Relaxed crystal structures

Fe2N (Pbcn), relaxed in r2SCAN:
{"group": "Pbcn", "cell": {"a": 4.414, "b": 5.797, "c": 4.756}, "sites": [["Fe", "8d", 0.2342, 0.1157, 0.0892], ["N", "4c", 0, 0.3646, 0.25]]}

NaFeN (P42/mmc), relaxed in r2SCAN:
{"group": "P4_2/mmc", "cell": {"a": 3.632, "c": 6.375}, "sites": [["Na", "2e", 0, 0, 0.25], ["Fe", "2b", 0.5, 0.5, 0], ["N", "2c", 0, 0.5, 0]]}

Fe2WN3 (P-6m2), relaxed in r2SCAN:
{"group": "P-6m2", "cell": {"a": 2.915, "c": 7.874}, "sites": [["W", "1a", 0, 0, 0], ["Fe", "2g", 0, 0, 0.3528], ["N", "2h", "1/3", "2/3", 0.1633], ["N", "1f", "2/3", "1/3", 0.5]]}

Fe2ReN3 (P-6m2), relaxed in r2SCAN:
{"group": "P-6m2", "cell": {"a": 2.844, "c": 8.156}, "sites": [["Re", "1a", 0, 0, 0], ["Fe", "2g", 0, 0, 0.3483], ["N", "2h", "1/3", "2/3", 0.157], ["N", "1f", "2/3", "1/3", 0.5]]}
